Relaxed crystal structures

Mg2HfN2 (P-3m1), relaxed in r2SCAN+rVV10:
{"group": "P-3m1", "cell": {"a": 3.165, "c": 7.684}, "sites": [["Mg", "2d", "1/3", "2/3", 0.3299], ["Hf", "1a", 0, 0, 0], ["N", "2d", "1/3", "2/3", 0.8381]]}

Ca2HfN2 (P-3m1), relaxed in r2SCAN+rVV10:
{"group": "P-3m1", "cell": {"a": 3.319, "c": 8.815}, "sites": [["Ca", "2d", "1/3", "2/3", 0.3051], ["Hf", "1a", 0, 0, 0], ["N", "2d", "1/3", "2/3", 0.8623]]}

Mg2TiN2 (P-3m1), relaxed in r2SCAN+rVV10:
{"group": "P-3m1", "cell": {"a": 3.029, "c": 7.535}, "sites": [["Mg", "2d", "1/3", "2/3", 0.3215], ["Ti", "1a", 0, 0, 0], ["N", "2d", "1/3", "2/3", 0.8435]]}

YZrN2 (R-3m), relaxed in r2SCAN+rVV10:
{"group": "R-3m", "cell": {"a": 3.319, "c": 16.439}, "sites": [["Zr", "3a", 0, 0, 0], ["Y", "3b", 0, 0, 0.5], ["N", "6c", 0, 0, 0.2563]]}

Mg2NbN2 (P-3m1), relaxed in r2SCAN+rVV10:
{"group": "P-3m1", "cell": {"a": 3.059, "c": 7.723}, "sites": [["Mg", "2d", "1/3", "2/3", 0.3275], ["Nb", "1a", 0, 0, 0], ["N", "2d", "1/3", "2/3", 0.8317]]}

Mg2TaN2 (P-3m1), relaxed in r2SCAN+rVV10:
{"group": "P-3m1", "cell": {"a": 3.049, "c": 7.705}, "sites": [["Mg", "2d", "1/3", "2/3", 0.3317], ["Ta", "1a", 0, 0, 0], ["N", "2d", "1/3", "2/3", 0.8342]]}

Ca2NbN2 (P-3m1), relaxed in r2SCAN+rVV10:
{"group": "P-3m1", "cell": {"a": 3.253, "c": 8.75}, "sites": [["Ca", "2d", "1/3", "2/3", 0.2986], ["Nb", "1a", 0, 0, 0], ["N", "2d", "1/3", "2/3", 0.8625]]}
